Relaxed surfaces of Zr3WC4 (P63/mmc)

Miller indices refer to the conventional cell with roughly a = 3.2 Å, c = 21.4 Å. A slab's termination, or an adsorbate's site, needn't be the most stable one. Unless it was free, the lattice is the bulk crystal's, which may come from another functional.

A (10-10) slab (32 C, 8 W and 24 Zr atoms), relaxed in r2SCAN:
64
Lattice="3.2419 0 0 0 21.4489 0 0 0 30.9097" pbc="T T F"
W 0 16.087 7.958
C 1.621 14.799 8.517
C 1.621 17.375 8.517
Zr 0 13.457 9.44
Zr 0 18.716 9.44
C 1.621 12.075 10.28
C 1.621 20.098 10.28
W 1.621 16.087 10.376
Zr 0 0.004 11.245
Zr 0 10.72 11.245
C 0 14.832 11.249
C 0 17.342 11.249
C 1.621 1.404 12.151
C 1.621 9.32 12.151
Zr 1.621 13.453 12.176
Zr 1.621 18.721 12.176
C 0 12.053 13.067
W 0 16.087 13.087
C 0 20.12 13.067
Zr 0 2.721 13.161
Zr 0 8.003 13.161
Zr 1.621 0.012 14.048
Zr 1.621 10.712 14.048
C 1.621 14.859 14.024
C 1.621 17.314 14.024
C 1.621 4.166 14.078
C 1.621 6.559 14.078
Zr 0 13.493 14.95
Zr 0 18.681 14.95
C 0 1.404 14.98
W 0 5.362 14.996
C 0 9.32 14.98
C 1.621 12.129 15.93
W 1.621 16.087 15.914
C 1.621 20.045 15.93
Zr 1.621 2.768 15.96
Zr 1.621 7.956 15.96
C 0 14.89 16.832
C 0 17.283 16.832
C 0 4.134 16.886
C 0 6.59 16.886
Zr 0 10.737 16.862
Zr 0 21.437 16.862
Zr 1.621 13.446 17.749
Zr 1.621 18.728 17.749
C 1.621 1.329 17.842
W 1.621 5.362 17.823
C 1.621 9.395 17.842
Zr 0 2.728 18.734
Zr 0 7.996 18.734
C 0 12.128 18.758
C 0 20.045 18.758
C 1.621 4.107 19.66
C 1.621 6.617 19.66
Zr 1.621 10.729 19.665
Zr 1.621 21.445 19.665
W 0 5.362 20.533
C 0 1.35 20.63
C 0 9.374 20.63
Zr 1.621 2.733 21.47
Zr 1.621 7.992 21.47
C 0 4.074 22.393
C 0 6.65 22.393
W 1.621 5.362 22.952

A (10-12) slab (32 C, 8 W and 24 Zr atoms), relaxed in r2SCAN with the first 28 atoms held:
64
Lattice="3.2419 0 0 0 22.1718 0 0 0 28.1692" pbc="T T F"
C 1.621 4.233 11.677
C 0 15.319 11.677
C 0 9.817 12.172
W 0 2.817 12.274
Zr 1.621 0.066 12.521
Zr 1.621 8.242 12.727
Zr 0 19.328 12.727
Zr 1.621 16.418 12.932
W 0 13.666 13.179
C 0 6.667 13.282
C 0 1.165 13.776
Zr 1.621 5.095 13.837
C 1.621 12.25 13.776
C 1.621 20.429 13.982
C 0 17.515 14.187
Zr 0 10.678 14.332
C 0 3.522 14.393
C 1.621 14.608 14.393
C 1.621 9.106 14.888
W 1.621 2.106 14.99
Zr 0 21.527 15.237
Zr 0 7.531 15.443
Zr 1.621 18.617 15.443
Zr 0 15.706 15.648
W 1.621 12.955 15.895
C 1.621 5.955 15.998
C 1.621 0.453 16.492
C 0 11.539 16.492
Zr 1.621 17.75 7.627
W 0 14.994 8.134
C 1.621 13.608 8.336
C 0 18.845 8.614
Zr 0 12.093 8.952
C 1.621 16.063 9.073
C 1.621 10.531 9.432
Zr 0 9.02 10.032
Zr 1.621 20.032 10.033
Zr 0 17.163 10.267
C 1.621 7.4 10.53
W 1.621 14.378 10.492
C 1.621 2.728 11.141
Zr 0 5.937 11.136
C 0 12.944 11.052
C 0 21.109 11.182
C 1.621 18.286 11.449
Zr 1.621 11.378 11.629
Zr 0 4.394 16.54
C 0 19.658 16.721
Zr 1.621 9.835 17.033
C 0 13.044 17.029
C 1.621 16.835 16.987
C 1.621 2.829 17.117
C 0 8.373 17.639
W 0 1.395 17.677
Zr 1.621 20.781 17.902
Zr 1.621 6.752 18.137
Zr 0 17.912 18.136
C 0 5.242 18.737
C 0 21.881 19.096
Zr 1.621 3.679 19.218
C 1.621 19.099 19.556
C 0 2.164 19.833
W 1.621 0.779 20.035
Zr 0 20.194 20.542

A (10-11) slab (32 C, 8 W and 24 Zr atoms), relaxed in r2SCAN with the first 38 atoms held:
64
Lattice="3.2419 0 0 1.621 21.6319 0 0 0 29.9738" pbc="T T F"
Zr 3.242 1.768 11.929
C 1.621 8.412 11.855
C 3.242 16.43 11.961
Zr 1.621 12.523 12.393
Zr 3.242 20.539 12.498
Zr 3.242 6.922 12.604
C 1.621 3.016 13.036
C 3.242 11.034 13.142
Zr 1.621 17.678 13.068
C 1.621 5.432 13.352
C 3.242 0.157 13.606
W 3.242 14.979 13.658
Zr 1.621 9.541 13.89
W 3.242 4.102 14.122
C 3.242 18.924 14.175
C 1.621 13.649 14.428
C 3.242 8.048 14.639
Zr 1.621 1.404 14.713
C 1.621 16.066 14.744
Zr 3.242 12.159 15.177
Zr 1.621 20.174 15.282
Zr 1.621 6.558 15.388
C 3.242 2.651 15.82
C 1.621 10.669 15.926
Zr 3.242 17.313 15.852
C 3.242 5.067 16.136
W 1.621 14.615 16.442
C 3.242 21.424 16.39
Zr 3.242 9.176 16.674
W 1.621 3.738 16.906
C 1.621 18.56 16.959
C 3.242 13.285 17.212
C 1.621 7.683 17.423
Zr 3.242 1.039 17.497
C 3.242 15.701 17.528
Zr 1.621 11.794 17.961
Zr 3.242 19.81 18.066
Zr 3.242 6.193 18.171
Zr 1.621 18.328 7.635
W 3.242 15.667 8.478
C 3.242 19.548 8.481
C 1.621 14.316 8.865
C 1.621 16.84 9.284
Zr 3.242 12.869 9.654
Zr 1.621 20.902 9.725
C 1.621 11.389 10.334
Zr 3.242 18.078 10.326
C 1.621 0.519 10.723
W 1.621 15.349 10.902
Zr 3.242 9.935 11.137
C 1.621 19.36 11.355
C 3.242 13.991 11.625
C 1.621 2.264 18.591
C 3.242 10.314 18.753
C 1.621 4.729 18.912
C 1.621 21.037 19.187
Zr 1.621 8.797 19.431
W 3.242 3.383 19.62
Zr 1.621 0.656 20.205
C 3.242 7.333 20.221
Zr 1.621 5.864 20.885
C 3.242 1.863 21.297
C 3.242 4.416 21.634
W 1.621 3.067 22.019

A (1 1 -2 16) slab (80 C, 20 W and 60 Zr atoms), relaxed in r2SCAN:
160
Lattice="5.6152 0 0 0 33.6557 0 0 0 24.4857" pbc="T T F"
Zr 4.735 13.294 7.545
C 3.899 15.385 7.516
Zr 0.881 30.122 7.545
C 1.717 32.213 7.516
Zr 2.643 0.798 7.581
C 0.102 10.708 7.614
Zr 2.973 17.626 7.581
C 5.513 27.536 7.614
C 3.561 2.923 7.654
C 2.054 19.751 7.654
Zr 4.493 5.009 7.821
C 5.449 7.047 7.832
Zr 1.123 21.836 7.821
C 0.166 23.875 7.832
W 0.788 8.923 8.004
W 4.828 25.751 8.004
C 0.859 13.965 8.49
C 4.756 30.793 8.49
C 0.954 1.519 8.593
C 2.657 9.472 8.603
Zr 1.772 11.809 8.645
Zr 5.595 16.193 8.586
C 4.662 18.347 8.593
C 2.958 26.3 8.603
Zr 3.844 28.637 8.645
Zr 0.02 33.021 8.586
Zr 1.861 3.668 8.786
C 2.747 5.767 8.792
Zr 3.754 20.496 8.786
C 2.868 22.595 8.792
W 3.7 7.686 8.951
W 1.915 24.514 8.951
C 3.726 12.764 9.428
Zr 2.795 14.914 9.441
C 1.89 29.592 9.428
Zr 2.821 31.742 9.441
C 3.687 0.279 9.456
C 1.928 17.107 9.456
Zr 4.65 2.375 9.556
Zr 4.588 10.621 9.634
Zr 0.965 19.203 9.556
Zr 1.027 27.449 9.634
C 5.54 4.518 9.756
W 0.905 6.479 9.774
C 5.549 8.516 9.812
C 0.076 21.346 9.756
W 4.71 23.307 9.774
C 0.066 25.344 9.812
Zr 5.611 13.656 10.617
C 4.727 15.832 10.564
Zr 0.004 30.484 10.617
C 0.888 32.66 10.564
Zr 1.822 1.128 10.692
C 0.92 11.524 10.651
Zr 3.794 17.956 10.692
C 4.695 28.352 10.651
C 2.748 3.253 10.772
W 3.675 5.237 10.812
C 2.773 7.25 10.796
Zr 1.821 9.4 10.825
C 2.867 20.081 10.772
W 1.94 22.065 10.812
C 2.842 24.078 10.796
Zr 3.795 26.228 10.825
C 1.899 14.562 11.611
C 3.716 31.39 11.611
C 5.545 2.009 11.723
C 5.589 6.013 11.74
Zr 2.811 12.41 11.689
Zr 0.979 16.701 11.65
C 0.07 18.837 11.723
C 0.027 22.841 11.74
Zr 2.804 29.238 11.689
Zr 4.636 33.529 11.65
W 0.87 4.001 11.764
Zr 4.652 8.164 11.842
C 3.723 10.291 11.785
W 4.745 20.829 11.764
Zr 0.964 24.992 11.842
C 1.892 27.119 11.785
Zr 3.771 15.428 12.644
Zr 1.844 32.255 12.644
C 2.781 0.75 12.746
W 3.678 2.763 12.721
C 4.7 13.3 12.701
C 2.834 17.578 12.746
W 1.937 19.591 12.721
C 0.916 30.128 12.701
C 2.738 4.755 12.762
Zr 1.829 6.89 12.835
Zr 5.612 11.181 12.797
C 2.877 21.582 12.762
Zr 3.787 23.718 12.835
Zr 0.003 28.009 12.797
C 0.909 9.029 12.875
C 4.706 25.857 12.875
W 0.867 1.527 13.673
C 5.556 3.511 13.714
Zr 0.987 14.192 13.66
C 0.034 16.342 13.69
W 4.748 18.354 13.673
C 0.059 20.338 13.714
Zr 4.628 31.02 13.66
C 5.581 33.17 13.69
Zr 4.629 5.636 13.793
C 1.888 12.068 13.834
Zr 0.986 22.464 13.793
C 3.728 28.896 13.834
C 3.696 7.76 13.921
Zr 2.811 9.935 13.869
C 1.919 24.588 13.921
Zr 2.804 26.763 13.869
W 3.712 0.285 14.712
C 2.732 2.245 14.73
C 2.873 15.076 14.673
W 1.903 17.113 14.712
C 2.883 19.073 14.73
C 2.742 31.904 14.673
Zr 1.843 4.389 14.93
Zr 3.835 12.971 14.852
Zr 3.773 21.217 14.93
Zr 1.78 29.798 14.852
C 0.879 6.485 15.029
Zr 0.013 8.678 15.044
C 4.736 23.313 15.029
Zr 5.602 25.506 15.044
C 4.697 10.828 15.058
C 0.918 27.655 15.058
W 4.722 15.905 15.534
W 0.893 32.733 15.534
C 5.555 0.996 15.694
Zr 4.669 3.096 15.7
C 0.06 17.824 15.694
Zr 0.946 19.923 15.7
Zr 1.036 11.783 15.841
Zr 4.579 28.611 15.841
C 3.761 5.244 15.893
Zr 2.828 7.399 15.9
C 0.151 14.12 15.882
C 1.854 22.072 15.893
Zr 2.787 24.227 15.9
C 5.465 30.948 15.882
C 1.948 9.626 15.996
C 3.667 26.454 15.996
W 2.02 14.668 16.482
W 3.595 31.496 16.482
Zr 1.685 1.755 16.665
C 2.974 16.544 16.654
Zr 3.93 18.583 16.665
C 2.642 33.372 16.654
C 0.754 3.841 16.832
C 4.861 20.669 16.832
Zr 5.45 5.965 16.905
Zr 3.688 10.297 16.94
C 2.706 12.884 16.872
Zr 0.165 22.793 16.905
Zr 1.927 27.125 16.94
C 2.91 29.712 16.872
C 4.524 8.207 16.97
C 1.091 25.035 16.97
